Relaxed structures from a DFT study of Ge on Pt's site at the intrinsic stacking fault on (111) in Pt (Fm-3m)

They can include metastable forms and reference structures, such as a clean host or a free molecule. Learned potentials proposed many of the starting structures, and made any amorphous part.

A guest at one site (GePt131), relaxed in r2SCAN:
132
Lattice="8.3613 -4.8274 0 0 9.6548 0 0 0 25.1164" pbc="T T T"
Pt 5.576 -3.219 2.235
Pt 1.394 -0.803 2.245
Pt 4.18 -0.804 2.24
Pt 6.969 -0.805 2.235
Pt 0.002 1.608 2.245
Pt 2.785 1.608 2.245
Pt 5.573 1.608 2.235
Pt 1.394 4.022 2.24
Pt 4.179 4.022 2.235
Pt 6.968 4.023 2.24
Pt 0 6.438 2.235
Pt 2.787 6.438 2.235
Pt 6.971 -4.022 4.521
Pt 2.785 -1.606 4.521
Pt 5.571 -1.607 4.507
Pt 1.394 0.805 4.54
Pt 4.177 0.805 4.521
Pt 6.968 0.805 4.509
Pt 0.001 3.215 4.521
Pt 2.786 3.215 4.521
Pt 5.578 3.22 4.507
Pt 1.394 5.628 4.507
Pt 4.181 5.632 4.509
Pt 0.002 8.048 4.521
Pt 4.184 -2.415 6.784
Pt 6.968 -2.414 6.785
Pt 0 0 6.818
Pt 2.787 0 6.818
Pt 5.577 -0.002 6.784
Pt 1.394 2.413 6.818
Pt 4.18 2.413 6.785
Pt 6.965 2.412 6.784
Pt 0.001 4.831 6.784
Pt 2.787 4.831 6.784
Pt 5.572 4.825 6.784
Pt 1.394 7.242 6.785
Pt 1.394 -0.787 9.102
Pt 4.201 -0.816 9.056
Pt 6.985 -0.81 9.053
Pt 0.015 1.6 9.102
Pt 2.772 1.6 9.102
Pt 5.561 1.597 9.053
Pt 8.357 1.626 9.053
Pt 1.394 4.046 9.056
Pt 4.164 4.018 9.053
Pt 6.947 4.011 9.056
Pt 5.587 6.424 9.053
Pt 2.791 6.454 9.053
Pt 5.59 -1.618 11.348
Pt 6.968 0.805 11.346
Pt 5.559 3.209 11.348
Pt 1.394 5.65 11.348
Pt 4.181 5.632 11.346
Pt 6.995 -4.035 11.355
Pt 2.784 -1.58 11.355
Ge 1.394 0.805 11.414
Pt 4.154 0.793 11.355
Pt 0.024 3.201 11.355
Pt 2.763 3.201 11.355
Pt 0.003 8.075 11.355
Pt 8.354 -3.214 13.653
Pt 4.184 -0.806 13.682
Pt 6.965 -0.802 13.681
Pt 2.794 1.613 13.653
Pt 5.578 1.61 13.681
Pt 8.36 1.606 13.681
Pt 1.394 4.026 13.682
Pt 4.183 4.026 13.681
Pt 6.965 4.021 13.682
Pt 2.788 6.433 13.681
Pt 5.571 6.437 13.681
Pt 1.394 8.842 13.653
Pt 2.788 -1.605 15.98
Pt 5.578 -1.611 15.984
Pt 1.394 0.805 15.964
Pt 4.178 0.802 15.98
Pt 6.968 0.805 15.985
Pt 0.004 3.217 15.98
Pt 2.783 3.217 15.98
Pt 5.57 3.216 15.984
Pt 8.36 3.222 15.98
Pt 1.394 5.636 15.984
Pt 4.181 5.632 15.985
Pt 6.97 5.629 15.98
Pt 6.97 -2.415 18.249
Pt 0.001 0.001 18.246
Pt 2.786 0.001 18.246
Pt 1.394 2.413 18.246
Pt 4.178 2.412 18.249
Pt 1.394 7.244 18.249
Pt 4.182 -2.414 18.252
Pt 5.575 -0.001 18.252
Pt 6.966 2.413 18.252
Pt 0.001 4.829 18.252
Pt 2.786 4.829 18.252
Pt 5.573 4.826 18.252
Pt 5.576 -3.219 20.523
Pt 1.394 -0.804 20.521
Pt 4.181 -0.805 20.524
Pt 6.969 -0.805 20.523
Pt 0 1.609 20.521
Pt 2.787 1.609 20.521
Pt 5.573 1.608 20.523
Pt 1.394 4.023 20.524
Pt 4.179 4.022 20.523
Pt 6.967 4.023 20.524
Pt 0 6.438 20.523
Pt 2.787 6.438 20.523
Pt 6.969 -4.024 22.802
Pt 2.787 -1.608 22.802
Pt 5.575 -1.61 22.8
Pt 1.394 0.805 22.802
Pt 4.179 0.804 22.802
Pt 6.968 0.805 22.798
Pt 0.001 3.217 22.802
Pt 2.786 3.217 22.802
Pt 5.573 3.218 22.8
Pt 1.394 5.633 22.8
Pt 4.181 5.632 22.798
Pt 0 8.047 22.802
Pt 4.181 -2.414 25.076
Pt 6.969 -2.414 25.078
Pt 0 0 25.083
Pt 2.787 0 25.083
Pt 5.574 0 25.076
Pt 1.394 2.413 25.083
Pt 4.18 2.413 25.078
Pt 6.968 2.414 25.076
Pt 0 4.828 25.076
Pt 2.787 4.828 25.076
Pt 5.574 4.827 25.076
Pt 1.394 7.242 25.078

A guest at one site (GePt131), relaxed in r2SCAN:
132
Lattice="8.3613 -4.8274 0 0 9.6548 0 0 0 25.1164" pbc="T T T"
Pt 5.743 -3.315 2.247
Pt 7.137 -0.901 2.247
Pt 0.171 1.512 2.249
Pt 5.742 1.512 2.249
Pt 4.349 3.926 2.25
Pt 0.169 6.341 2.25
Pt 2.957 6.342 2.249
Pt 1.563 -0.901 2.255
Pt 4.349 -0.901 2.252
Pt 2.956 1.512 2.255
Pt 1.564 3.926 2.251
Pt 7.138 3.925 2.251
Pt 7.266 -4.192 4.531
Pt 3.082 -1.777 4.542
Pt 5.866 -1.776 4.527
Pt 1.693 0.633 4.547
Pt 4.474 0.635 4.542
Pt 7.262 0.634 4.532
Pt 0.297 3.046 4.531
Pt 3.085 3.046 4.539
Pt 5.874 3.051 4.529
Pt 1.689 5.458 4.529
Pt 4.476 5.464 4.532
Pt 0.299 7.876 4.539
Pt 4.604 -2.655 6.816
Pt 7.382 -2.652 6.803
Pt 3.208 -0.242 6.849
Pt 5.996 -0.244 6.816
Pt 1.818 2.173 6.829
Pt 4.602 2.17 6.824
Pt 7.385 2.167 6.816
Pt 0.422 4.588 6.814
Pt 3.211 4.591 6.816
Pt 5.993 4.583 6.814
Pt 1.817 7 6.824
Pt 0.422 9.409 6.829
Pt 4.747 -1.13 9.107
Pt 7.532 -1.124 9.1
Pt 0.542 1.297 9.09
Pt 6.11 1.28 9.108
Pt 1.943 3.729 9.095
Pt 4.714 3.704 9.101
Pt 7.498 3.696 9.095
Pt 0.544 6.136 9.101
Pt 3.341 6.139 9.108
Pt 6.135 6.11 9.1
Pt 1.938 -1.093 9.157
Pt 3.31 1.284 9.157
Pt 7.693 -4.422 11.375
Pt 3.442 -1.968 11.393
Pt 6.256 -2.002 11.384
Ge 2.075 0.413 11.383
Pt 4.82 0.418 11.393
Pt 7.642 0.399 11.384
Pt 0.709 2.792 11.375
Pt 3.475 2.836 11.384
Pt 6.256 2.826 11.384
Pt 2.076 5.24 11.384
Pt 4.87 5.252 11.384
Pt 0.676 7.643 11.384
Pt 0.842 -0.46 13.611
Pt 2.214 1.917 13.611
Pt 7.766 -2.873 13.661
Pt 3.609 -0.473 13.678
Pt 6.378 -0.458 13.668
Pt 7.799 1.948 13.666
Pt 5.014 1.955 13.672
Pt 0.81 4.34 13.66
Pt 3.607 4.343 13.666
Pt 6.402 4.372 13.66
Pt 2.209 6.75 13.672
Pt 4.98 6.776 13.668
Pt 0.942 1.067 15.918
Pt 3.728 1.07 15.939
Pt 2.333 3.479 15.944
Pt 7.909 3.483 15.944
Pt 2.332 8.306 15.939
Pt 6.515 -3.759 15.951
Pt 5.129 -1.351 15.964
Pt 7.907 -1.348 15.951
Pt 6.518 1.069 15.954
Pt 5.126 3.486 15.951
Pt 0.939 5.889 15.951
Pt 3.727 5.891 15.954
Pt 8.034 -4.636 18.225
Pt 3.85 -2.22 18.236
Pt 6.642 -2.224 18.24
Pt 2.454 0.194 18.22
Pt 5.242 0.191 18.236
Pt 8.032 0.19 18.235
Pt 1.065 2.604 18.225
Pt 3.848 2.606 18.228
Pt 6.634 2.603 18.237
Pt 2.457 5.023 18.237
Pt 5.246 5.02 18.235
Pt 1.062 7.435 18.228
Pt 5.367 -3.098 20.519
Pt 8.155 -3.098 20.514
Pt 1.186 -0.683 20.511
Pt 3.972 -0.683 20.517
Pt 6.761 -0.683 20.519
Pt 2.58 1.73 20.511
Pt 5.367 1.731 20.515
Pt 8.155 1.73 20.516
Pt 1.186 4.142 20.517
Pt 3.974 4.143 20.516
Pt 6.762 4.145 20.517
Pt 2.579 6.557 20.515
Pt 6.885 -3.974 22.801
Pt 2.704 -1.559 22.797
Pt 5.492 -1.56 22.8
Pt 8.279 -1.56 22.801
Pt 1.311 0.854 22.797
Pt 4.097 0.853 22.797
Pt 6.885 0.855 22.8
Pt 2.703 3.266 22.8
Pt 5.491 3.267 22.799
Pt 8.279 3.269 22.8
Pt 1.311 5.682 22.799
Pt 4.097 5.68 22.8
Pt 4.223 -2.437 25.082
Pt 7.009 -2.436 25.082
Pt 0.043 -0.023 25.085
Pt 2.829 -0.023 25.085
Pt 5.616 -0.023 25.082
Pt 1.436 2.39 25.085
Pt 4.223 2.389 25.082
Pt 7.011 2.391 25.083
Pt 0.043 4.805 25.083
Pt 2.83 4.804 25.083
Pt 5.616 4.803 25.083
Pt 1.437 7.219 25.082

A guest at one site (GePt131), relaxed in r2SCAN:
132
Lattice="8.3613 -4.8274 0 0 9.6548 0 0 0 25.1164" pbc="T T T"
Pt 5.573 -3.217 2.232
Pt 1.394 -0.801 2.241
Pt 4.177 -0.801 2.241
Pt 6.963 -0.801 2.228
Pt 0.001 1.611 2.241
Pt 5.57 1.611 2.241
Pt 8.36 1.61 2.232
Pt 1.393 4.021 2.241
Pt 4.178 4.021 2.241
Pt 6.97 4.026 2.228
Pt 2.786 6.434 2.228
Pt 2.786 1.61 2.258
Pt 5.577 -1.61 4.511
Pt 8.358 -1.607 4.511
Pt 1.391 0.805 4.538
Pt 4.18 0.805 4.539
Pt 6.97 0.803 4.511
Pt 2.786 3.22 4.539
Pt 5.574 3.22 4.511
Pt 8.356 3.217 4.511
Pt 1.393 5.638 4.511
Pt 4.179 5.638 4.511
Pt 6.963 5.63 4.511
Pt 2.786 8.045 4.511
Pt 4.184 -2.391 6.787
Pt 6.983 -2.427 6.787
Pt 2.786 0.024 6.823
Pt 5.592 -0.01 6.785
Pt 1.412 2.403 6.823
Pt 4.159 2.403 6.823
Pt 6.95 2.4 6.787
Pt 0.02 4.822 6.787
Pt 5.552 4.821 6.787
Pt 8.341 4.817 6.785
Pt 2.786 4.85 6.785
Pt 1.388 7.264 6.787
Pt 5.573 -3.217 9.045
Pt 6.973 -0.807 9.047
Pt 6.96 4.021 9.047
Pt -0.001 6.438 9.045
Pt 2.786 6.445 9.047
Pt 1.403 -0.778 9.053
Pt 4.169 -0.778 9.053
Pt 0.025 1.608 9.053
Ge 2.786 1.611 9.128
Pt 5.547 1.608 9.053
Pt 1.408 4.003 9.054
Pt 4.163 4.002 9.054
Pt 6.969 -4.015 11.344
Pt 5.566 -1.606 11.343
Pt 1.389 0.807 11.333
Pt 4.18 0.808 11.331
Pt 6.963 0.813 11.344
Pt 2.785 3.226 11.334
Pt 1.388 5.631 11.344
Pt 4.183 5.631 11.344
Pt 0.004 8.048 11.343
Pt 8.352 -1.602 11.354
Pt 5.579 3.225 11.354
Pt 2.785 8.041 11.354
Pt 5.574 -3.217 13.676
Pt 1.396 -0.805 13.683
Pt 4.178 -0.805 13.682
Pt 6.962 -0.8 13.68
Pt 0 1.613 13.683
Pt 2.787 1.61 13.67
Pt 5.574 1.613 13.683
Pt 1.391 4.022 13.683
Pt 4.183 4.022 13.683
Pt 6.973 4.027 13.68
Pt 0 6.438 13.676
Pt 2.787 6.431 13.68
Pt 6.969 -4.019 15.98
Pt 5.57 -1.607 15.98
Pt 8.357 -1.605 15.984
Pt 1.395 0.808 15.978
Pt 4.178 0.808 15.978
Pt 6.965 0.809 15.98
Pt 2.786 3.217 15.979
Pt 5.577 3.222 15.984
Pt 1.392 5.631 15.98
Pt 4.181 5.631 15.98
Pt 0.002 8.048 15.98
Pt 2.786 8.043 15.984
Pt 8.36 -4.826 18.249
Pt 4.179 -2.412 18.248
Pt 6.966 -2.412 18.248
Pt 2.786 0.002 18.248
Pt 5.573 0.002 18.249
Pt 8.36 0.002 18.248
Pt 1.393 2.415 18.248
Pt 4.179 2.415 18.248
Pt 6.967 2.416 18.248
Pt 2.786 4.829 18.249
Pt 5.573 4.829 18.248
Pt 1.392 7.243 18.248
Pt 5.573 -3.216 20.518
Pt 1.392 -0.801 20.523
Pt 4.18 -0.801 20.523
Pt 6.969 -0.804 20.52
Pt 0 1.61 20.523
Pt 2.786 1.611 20.524
Pt 5.572 1.61 20.523
Pt 8.36 1.611 20.518
Pt 1.394 4.024 20.523
Pt 4.178 4.024 20.523
Pt 6.964 4.023 20.52
Pt 2.786 6.441 20.52
Pt 6.966 -4.022 22.797
Pt 2.786 -1.606 22.798
Pt 5.574 -1.608 22.797
Pt 1.392 0.806 22.805
Pt 4.179 0.806 22.805
Pt 6.967 0.805 22.797
Pt 0 3.219 22.798
Pt 2.786 3.22 22.805
Pt 5.572 3.219 22.798
Pt 8.359 3.22 22.797
Pt 1.392 5.635 22.797
Pt 4.179 5.635 22.797
Pt 8.359 -4.826 25.077
Pt 4.18 -2.41 25.073
Pt 6.967 -2.414 25.073
Pt 2.786 0.003 25.082
Pt 5.573 0.001 25.077
Pt 1.393 2.414 25.082
Pt 4.178 2.414 25.083
Pt 6.965 2.414 25.073
Pt 0 4.828 25.073
Pt 2.786 4.829 25.077
Pt 5.571 4.828 25.073
Pt 1.391 7.244 25.073

A guest at one site (GePt131), relaxed in r2SCAN:
132
Lattice="8.3613 -4.8274 0 0 9.6548 0 0 0 25.1164" pbc="T T T"
Pt 4.185 -0.813 2.236
Pt 6.969 -0.807 2.236
Pt 2.791 1.605 2.236
Pt 5.572 1.602 2.236
Pt 1.395 4.02 2.235
Pt 4.179 4.015 2.235
Pt 0.001 6.427 2.236
Pt 2.792 6.428 2.235
Pt 5.573 6.432 2.236
Pt 0.002 1.604 2.258
Pt 6.969 4.017 2.259
Pt 1.396 8.843 2.259
Pt 5.595 -1.621 4.52
Pt 1.381 0.788 4.547
Pt 4.171 0.784 4.519
Pt 6.966 0.816 4.52
Pt 0.003 3.233 4.514
Pt 2.773 3.206 4.519
Pt 5.559 3.2 4.514
Pt 1.401 5.642 4.519
Pt 4.197 5.612 4.519
Pt 6.987 5.616 4.547
Pt 2.809 8.027 4.514
Pt 0.003 8.057 4.547
Pt 6.986 -2.444 6.787
Pt 2.766 -0.007 6.787
Pt 5.579 -0.007 6.789
Pt 1.386 2.383 6.786
Pt 4.187 2.407 6.788
Pt 6.986 2.429 6.787
Pt 0.005 4.819 6.788
Pt 2.792 4.82 6.788
Pt 5.605 4.821 6.787
Pt 4.185 7.234 6.788
Pt 1.385 7.255 6.787
Ge 0.005 9.648 6.797
Pt 0.007 1.584 9.021
Pt 6.991 4.025 9.021
Pt 1.384 8.852 9.021
Pt 4.173 -0.798 9.051
Pt 6.969 -0.83 9.051
Pt 2.813 1.613 9.055
Pt 5.599 1.607 9.051
Pt 1.405 3.997 9.051
Pt 4.201 4.029 9.051
Pt 0.006 6.407 9.055
Pt 2.775 6.434 9.051
Pt 5.561 6.441 9.055
Pt 1.4 0.797 11.329
Pt 6.977 5.624 11.329
Pt 0.008 8.04 11.329
Pt 5.589 -1.616 11.358
Pt 4.185 0.792 11.357
Pt 6.972 0.804 11.357
Pt 0.008 3.227 11.355
Pt 2.788 3.212 11.356
Pt 5.568 3.204 11.355
Pt 1.405 5.631 11.357
Pt 4.192 5.619 11.357
Pt 2.809 8.031 11.356
Pt 5.581 -3.222 13.681
Pt 1.396 -0.806 13.669
Pt 4.186 -0.809 13.689
Pt 6.973 -0.804 13.689
Pt 0.003 1.606 13.669
Pt 2.787 1.605 13.68
Pt 5.575 1.607 13.689
Pt 1.396 4.023 13.689
Pt 4.183 4.018 13.689
Pt 6.972 4.021 13.669
Pt 0.004 6.438 13.68
Pt 2.794 6.434 13.689
Pt 6.972 -4.026 15.977
Pt 5.576 -1.612 15.985
Pt 1.397 0.801 15.977
Pt 4.184 0.803 15.984
Pt 6.972 0.801 15.985
Pt 0.003 3.211 15.982
Pt 2.792 3.215 15.984
Pt 5.582 3.218 15.982
Pt 1.396 5.628 15.984
Pt 4.184 5.63 15.984
Pt 0.004 8.043 15.977
Pt 2.787 8.045 15.982
Pt 2.788 -0.003 18.25
Pt 1.395 2.409 18.249
Pt 4.183 2.411 18.249
Pt 6.971 2.412 18.25
Pt 0.002 4.824 18.249
Pt 2.79 4.824 18.25
Pt 5.578 4.825 18.25
Pt 1.395 7.239 18.25
Pt 4.183 7.238 18.249
Pt 0.003 9.652 18.247
Pt 6.971 -2.418 18.25
Pt 5.576 -0.003 18.25
Pt 4.182 -0.809 20.522
Pt 6.969 -0.808 20.522
Pt 0.001 1.605 20.526
Pt 2.788 1.605 20.521
Pt 5.575 1.606 20.521
Pt 1.394 4.019 20.521
Pt 4.182 4.019 20.521
Pt 6.97 4.02 20.526
Pt 0.001 6.434 20.522
Pt 2.789 6.433 20.521
Pt 5.576 6.433 20.522
Pt 1.394 8.847 20.526
Pt 5.576 -1.613 22.799
Pt 1.393 0.8 22.804
Pt 4.18 0.799 22.798
Pt 6.968 0.802 22.798
Pt 0 3.214 22.801
Pt 2.786 3.214 22.798
Pt 5.575 3.214 22.802
Pt 1.394 5.629 22.798
Pt 4.182 5.627 22.798
Pt 6.969 5.628 22.805
Pt 0.001 8.042 22.805
Pt 2.788 8.041 22.802
Pt 6.969 -2.421 25.081
Pt 2.785 -0.004 25.081
Pt 5.575 -0.005 25.075
Pt 1.393 2.406 25.081
Pt 4.185 2.411 25.07
Pt 6.97 2.411 25.081
Pt 0 4.818 25.07
Pt 2.787 4.822 25.074
Pt 5.578 4.824 25.081
Pt 1.392 7.238 25.081
Pt 4.178 7.238 25.07
Pt 0.001 9.65 25.095

A guest at one site (GePt131), relaxed in r2SCAN:
132
Lattice="8.3613 -4.8274 0 0 9.6548 0 0 0 25.1164" pbc="T T T"
Pt 1.404 -0.786 2.237
Pt 4.165 -0.786 2.237
Pt 6.965 -0.808 2.237
Pt 0.024 1.605 2.237
Ge 2.785 1.605 2.235
Pt 5.546 1.606 2.236
Pt 8.359 1.605 2.237
Pt 1.404 3.996 2.237
Pt 4.165 3.997 2.237
Pt 6.966 4.019 2.236
Pt 2.785 6.433 2.237
Pt 5.572 6.433 2.237
Pt 6.979 -4.012 4.51
Pt 5.553 -1.607 4.51
Pt 8.339 -1.601 4.515
Pt 1.407 0.81 4.481
Pt 4.163 0.81 4.481
Pt 6.952 0.815 4.51
Pt 2.785 3.197 4.481
Pt 5.592 3.226 4.515
Pt 1.386 5.61 4.51
Pt 4.183 5.61 4.51
Pt 0.017 8.048 4.51
Pt 2.785 8.02 4.515
Pt 6.962 -2.414 6.789
Pt 2.785 -0.004 6.766
Pt 5.573 -0.003 6.787
Pt 8.355 -0.001 6.789
Pt 1.391 2.411 6.766
Pt 4.18 2.411 6.766
Pt 6.97 2.414 6.789
Pt 2.785 4.825 6.788
Pt 5.577 4.826 6.789
Pt 8.359 4.824 6.787
Pt 1.392 7.233 6.789
Pt 4.178 7.233 6.789
Pt 1.392 -0.804 9.05
Pt 4.179 -0.804 9.05
Pt 0.001 1.605 9.05
Pt 2.786 1.607 9.038
Pt 5.57 1.605 9.05
Pt 1.395 4.018 9.05
Pt 4.177 4.018 9.05
Pt 6.97 -0.809 9.06
Pt 8.36 1.607 9.056
Pt 6.962 4.018 9.06
Pt 2.786 6.439 9.06
Pt 5.573 6.434 9.056
Pt 1.392 0.802 11.35
Pt 4.18 0.802 11.35
Pt 2.786 3.216 11.35
Pt 2.786 -1.609 11.353
Pt 5.575 -1.612 11.354
Pt 6.968 0.801 11.354
Pt 0.001 3.215 11.353
Pt 5.571 3.215 11.353
Pt 8.358 3.216 11.354
Pt 1.393 5.631 11.354
Pt 4.179 5.631 11.354
Pt 6.966 5.628 11.354
Pt 4.179 -0.807 13.683
Pt 6.966 -0.806 13.683
Pt 0 1.608 13.683
Pt 2.786 1.606 13.683
Pt 5.573 1.608 13.683
Pt 1.393 4.019 13.683
Pt 4.181 4.019 13.683
Pt 6.969 4.021 13.684
Pt -0.001 6.434 13.684
Pt 2.786 6.432 13.684
Pt 5.574 6.434 13.684
Pt 1.394 8.848 13.683
Pt 5.572 -1.612 15.981
Pt 8.36 -1.612 15.982
Pt 1.394 0.802 15.986
Pt 4.179 0.802 15.986
Pt 6.966 0.802 15.981
Pt 2.786 3.214 15.986
Pt 5.574 3.215 15.982
Pt 1.393 5.628 15.982
Pt 4.18 5.627 15.982
Pt 6.968 5.629 15.982
Pt 0 8.043 15.982
Pt 2.786 8.042 15.982
Pt 6.967 -2.418 18.248
Pt 6.966 2.409 18.248
Pt 0 4.824 18.248
Pt 5.572 4.823 18.248
Pt 1.392 7.239 18.248
Pt 4.18 7.239 18.248
Pt 2.786 -0.002 18.255
Pt 5.573 -0.004 18.25
Pt 1.393 2.41 18.255
Pt 4.178 2.41 18.255
Pt 2.786 4.824 18.251
Pt 8.36 4.824 18.251
Pt 4.177 -0.806 20.526
Pt 6.963 -0.806 20.515
Pt 0.001 1.606 20.526
Pt 2.786 1.605 20.54
Pt 5.57 1.606 20.526
Pt 8.36 1.605 20.519
Pt 1.393 4.016 20.527
Pt 4.178 4.016 20.526
Pt 6.97 4.021 20.515
Pt 2.786 6.429 20.515
Pt 5.573 6.433 20.519
Pt 1.394 8.848 20.526
Pt 5.576 -1.615 22.798
Pt 8.358 -1.612 22.798
Pt 1.391 0.8 22.821
Pt 4.18 0.8 22.821
Pt 6.969 0.798 22.798
Pt 2.785 3.215 22.821
Pt 5.574 3.215 22.798
Pt 8.356 3.212 22.798
Pt 1.392 5.632 22.798
Pt 4.179 5.632 22.798
Pt 6.962 5.626 22.798
Pt 2.785 8.04 22.798
Pt 4.184 -2.4 25.08
Pt 6.979 -2.431 25.08
Pt 2.785 0.013 25.109
Pt 5.592 -0.015 25.075
Pt 1.406 2.401 25.109
Pt 4.164 2.401 25.109
Pt 6.953 2.396 25.08
Pt 0.016 4.819 25.08
Pt 2.785 4.846 25.075
Pt 5.554 4.819 25.08
Pt 8.34 4.812 25.075
Pt 1.386 7.255 25.08

A guest at one site (GePt131), relaxed in r2SCAN:
132
Lattice="8.3613 -4.8274 0 0 9.6548 0 0 0 25.1164" pbc="T T T"
Pt 5.553 -3.204 2.237
Pt 8.359 -3.232 2.205
Pt 1.376 -0.792 2.204
Pt 4.166 -0.788 2.233
Pt 6.961 -0.819 2.232
Pt 2.804 1.624 2.238
Pt 5.59 1.617 2.232
Pt 8.359 1.591 2.237
Pt 1.396 4.009 2.233
Pt 4.191 4.04 2.232
Pt 6.981 4.035 2.203
Pt 2.767 6.445 2.232
Pt 6.965 -4.017 4.492
Pt 2.786 -1.604 4.515
Pt 5.568 -1.603 4.516
Pt 8.36 -1.603 4.515
Pt 1.393 0.81 4.494
Pt 4.183 0.813 4.516
Pt 6.967 0.804 4.516
Pt 2.79 3.225 4.516
Pt 5.571 3.223 4.514
Pt 8.359 3.222 4.492
Pt 1.391 5.633 4.516
Pt 4.175 5.64 4.516
Pt 8.359 -4.822 6.768
Pt 4.182 -2.41 6.794
Pt 6.968 -2.41 6.782
Pt 2.783 0.005 6.783
Pt 5.573 0.005 6.79
Pt 8.36 0.009 6.794
Pt 1.39 2.417 6.783
Pt 4.176 2.417 6.794
Pt 6.966 2.422 6.781
Pt 2.785 4.834 6.789
Pt 5.575 4.832 6.781
Pt 1.391 7.25 6.782
Pt 8.359 -3.214 9.049
Pt 1.391 -0.799 9.049
Pt 6.966 4.028 9.048
Pt 5.573 -3.214 9.052
Pt 4.178 -0.799 9.055
Pt 6.966 -0.801 9.055
Pt 2.784 1.614 9.053
Pt 5.573 1.615 9.055
Pt 8.359 1.616 9.052
Pt 1.392 4.027 9.055
Pt 4.179 4.029 9.055
Pt 2.784 6.443 9.055
Pt 6.967 -4.019 11.35
Pt 8.359 3.224 11.35
Pt 2.786 -1.606 11.355
Pt 5.573 -1.604 11.353
Pt 8.359 -1.603 11.355
Pt 1.39 0.809 11.351
Pt 4.178 0.808 11.353
Pt 6.965 0.81 11.353
Pt 2.784 3.223 11.353
Pt 5.571 3.222 11.354
Pt 1.392 5.638 11.353
Pt 4.179 5.635 11.353
Pt 5.57 -3.216 13.681
Pt 8.359 -3.218 13.685
Pt 1.39 -0.803 13.685
Pt 4.178 -0.803 13.683
Pt 6.965 -0.804 13.683
Pt 2.786 1.611 13.682
Pt 5.573 1.611 13.683
Pt 8.359 1.609 13.681
Pt 1.391 4.023 13.683
Pt 4.179 4.025 13.683
Pt 6.966 4.025 13.684
Pt 2.783 6.438 13.683
Pt 2.783 -1.607 15.983
Pt 5.573 -1.609 15.981
Pt 8.359 -1.611 15.983
Pt 1.39 0.805 15.987
Pt 4.178 0.805 15.981
Pt 6.966 0.806 15.98
Pt 2.784 3.219 15.981
Pt 5.573 3.22 15.983
Pt 8.358 3.22 15.986
Pt 1.391 5.634 15.981
Pt 4.179 5.633 15.98
Pt 6.966 5.632 15.986
Pt 5.572 -0.001 18.247
Pt 8.359 -0.005 18.242
Pt 4.182 2.416 18.243
Pt 2.784 4.828 18.247
Pt 4.174 7.243 18.242
Pt 6.966 -2.417 18.253
Pt 2.782 0.001 18.254
Pt 1.391 2.411 18.254
Pt 6.967 2.415 18.253
Pt 5.574 4.828 18.253
Pt 8.358 4.827 18.266
Pt 1.389 7.243 18.253
Pt 8.358 -3.218 20.543
Pt 4.181 -0.808 20.52
Pt 6.966 -0.801 20.52
Pt 2.785 1.609 20.522
Pt 5.567 1.607 20.52
Pt 8.358 1.607 20.52
Pt 1.39 4.027 20.52
Pt 4.174 4.02 20.52
Pt 6.963 4.021 20.541
Pt 2.788 6.435 20.52
Pt 5.57 6.437 20.52
Pt 1.391 8.849 20.543
Pt 5.589 -1.614 22.803
Pt 8.359 -1.588 22.799
Pt 1.375 0.796 22.833
Pt 4.165 0.792 22.804
Pt 6.96 0.822 22.802
Pt 2.766 3.214 22.804
Pt 5.552 3.208 22.798
Pt 8.358 3.235 22.83
Pt 4.19 5.62 22.803
Pt 6.98 5.623 22.831
Pt 1.395 5.65 22.803
Pt 2.803 8.035 22.799
Ge 8.359 -4.826 25.077
Pt 4.178 -2.412 25.076
Pt 6.979 -2.436 25.076
Pt 2.76 0.002 25.077
Pt 5.572 0.001 25.076
Pt 8.359 0.002 25.076
Pt 1.378 2.393 25.077
Pt 4.178 2.416 25.076
Pt 6.978 2.438 25.075
Pt 2.784 4.83 25.076
Pt 5.596 4.829 25.075
Pt 1.377 7.267 25.076
